Relaxed structures: C6N4

Hydrostatic pressure was applied to C6N4. The atoms and the lattice relaxed at each pressure.

C6N4 (P21/c), relaxed in HSE06+D3 (VASP):
{"group": "P2_1/c", "cell": {"a": 6.957, "b": 6.125, "c": 9.586, "beta": 129.14}, "sites": [["C", "4e", 0.0748, 0.7456, 0.927], ["C", "4e", 0.0933, 0.5394, 0.0026], ["C", "4e", 0.3153, 0.0814, 0.5842], ["N", "4e", 0.06, 0.5874, 0.3655], ["N", "4e", 0.4957, 0.1791, 0.651]]}

C6N4 (P21/c), at 2 GPa, relaxed in HSE06+D3 (VASP):
{"group": "P2_1/c", "cell": {"a": 6.678, "b": 5.861, "c": 9.22, "beta": 130.52}, "sites": [["C", "4e", 0.076, 0.7422, 0.4259], ["C", "4e", 0.0962, 0.5402, 0.0014], ["C", "4e", 0.3253, 0.0908, 0.5812], ["N", "4e", 0.0582, 0.5649, 0.3648], ["N", "4e", 0.4893, 0.6985, 0.8538]]}

C6N4 (P21/c), at 2 GPa, relaxed in rev-vdW-DF2 (Quantum ESPRESSO):
{"group": "P2_1/c", "cell": {"a": 6.623, "b": 5.816, "c": 9.077, "beta": 130.48}, "sites": [["C", "4e", 0.0775, 0.7368, 0.4265], ["C", "4e", 0.098, 0.5417, 0.0012], ["C", "4e", 0.3284, 0.0914, 0.5802], ["N", "4e", 0.0581, 0.5545, 0.3658], ["N", "4e", 0.4842, 0.7021, 0.8556]]}

C6N4 (P21/c), at 2 GPa, relaxed in r2SCAN+D3(BJ) (VASP):
{"group": "P2_1/c", "cell": {"a": 6.615, "b": 5.766, "c": 9.078, "beta": 130.57}, "sites": [["C", "4e", 0.0767, 0.736, 0.4265], ["C", "4e", 0.0976, 0.542, 0.0013], ["C", "4e", 0.3279, 0.0906, 0.5802], ["N", "4e", 0.058, 0.5534, 0.3659], ["N", "4e", 0.4843, 0.7002, 0.8557]]}

C6N4 (P21/c), at 4 GPa, relaxed in HSE06+D3 (VASP):
{"group": "P2_1/c", "cell": {"a": 6.517, "b": 5.72, "c": 8.95, "beta": 130.53}, "sites": [["C", "4e", 0.0781, 0.7346, 0.4259], ["C", "4e", 0.0982, 0.5415, 0.0014], ["C", "4e", 0.3312, 0.0935, 0.5814], ["N", "4e", 0.0596, 0.5515, 0.3653], ["N", "4e", 0.4808, 0.7055, 0.8539]]}

C6N4 (P21/c), at 4 GPa, relaxed in rev-vdW-DF2 (Quantum ESPRESSO):
{"group": "P2_1/c", "cell": {"a": 6.479, "b": 5.677, "c": 8.829, "beta": 130.47}, "sites": [["C", "4e", 0.0798, 0.7297, 0.4264], ["C", "4e", 0.1001, 0.5428, 0.0014], ["C", "4e", 0.334, 0.094, 0.5809], ["N", "4e", 0.06, 0.5416, 0.3663], ["N", "4e", 0.4762, 0.7084, 0.8555]]}

C6N4 (P21/c), at 4 GPa, relaxed in r2SCAN+D3(BJ) (VASP):
{"group": "P2_1/c", "cell": {"a": 6.475, "b": 5.645, "c": 8.851, "beta": 130.59}, "sites": [["C", "4e", 0.0788, 0.7298, 0.4264], ["C", "4e", 0.0995, 0.5429, 0.0014], ["C", "4e", 0.3334, 0.0929, 0.581], ["N", "4e", 0.0599, 0.5422, 0.3663], ["N", "4e", 0.4763, 0.7059, 0.8554]]}

C6N4 (P21/c), at 6 GPa, relaxed in HSE06+D3 (VASP):
{"group": "P2_1/c", "cell": {"a": 6.418, "b": 5.643, "c": 8.769, "beta": 131.0}, "sites": [["C", "4e", 0.0781, 0.7304, 0.4252], ["C", "4e", 0.0994, 0.542, 0.0012], ["C", "4e", 0.3347, 0.0961, 0.5806], ["N", "4e", 0.0572, 0.5437, 0.3644], ["N", "4e", 0.4765, 0.7121, 0.8563]]}

C6N4 (P21/c), at 6 GPa, relaxed in rev-vdW-DF2 (Quantum ESPRESSO):
{"group": "P2_1/c", "cell": {"a": 6.376, "b": 5.588, "c": 8.661, "beta": 130.67}, "sites": [["C", "4e", 0.0803, 0.7253, 0.4257], ["C", "4e", 0.1015, 0.5435, 0.0014], ["C", "4e", 0.338, 0.0962, 0.5812], ["N", "4e", 0.058, 0.5333, 0.3655], ["N", "4e", 0.4713, 0.7145, 0.8563]]}

C6N4 (P21/c), at 6 GPa, relaxed in r2SCAN+D3(BJ) (VASP):
{"group": "P2_1/c", "cell": {"a": 6.382, "b": 5.569, "c": 8.697, "beta": 130.96}, "sites": [["C", "4e", 0.0788, 0.726, 0.4257], ["C", "4e", 0.1007, 0.5434, 0.0013], ["C", "4e", 0.337, 0.0954, 0.5807], ["N", "4e", 0.0571, 0.5349, 0.3652], ["N", "4e", 0.4723, 0.7124, 0.8573]]}

C6N4 (P21/c), at 8 GPa, relaxed in HSE06+D3 (VASP):
{"group": "P2_1/c", "cell": {"a": 6.335, "b": 5.586, "c": 8.63, "beta": 131.5}, "sites": [["C", "4e", 0.0774, 0.7277, 0.4244], ["C", "4e", 0.1004, 0.5422, 0.001], ["C", "4e", 0.3373, 0.0992, 0.5795], ["N", "4e", 0.052, 0.5383, 0.3625], ["N", "4e", 0.4746, 0.7199, 0.8596]]}

C6N4 (P21/c), at 8 GPa, relaxed in rev-vdW-DF2 (Quantum ESPRESSO):
{"group": "P2_1/c", "cell": {"a": 6.31, "b": 5.555, "c": 8.557, "beta": 131.69}, "sites": [["C", "4e", 0.078, 0.7241, 0.4242], ["C", "4e", 0.1025, 0.5433, 0.0013], ["C", "4e", 0.3401, 0.1003, 0.5792], ["N", "4e", 0.048, 0.5303, 0.3619], ["N", "4e", 0.4722, 0.7252, 0.863]]}

C6N4 (P21/c), at 8 GPa, relaxed in r2SCAN+D3(BJ) (VASP):
{"group": "P2_1/c", "cell": {"a": 6.318, "b": 5.534, "c": 8.595, "beta": 131.87}, "sites": [["C", "4e", 0.0769, 0.7248, 0.4243], ["C", "4e", 0.1016, 0.5432, 0.0012], ["C", "4e", 0.3389, 0.0991, 0.5789], ["N", "4e", 0.0486, 0.5317, 0.3622], ["N", "4e", 0.4728, 0.7221, 0.8631]]}
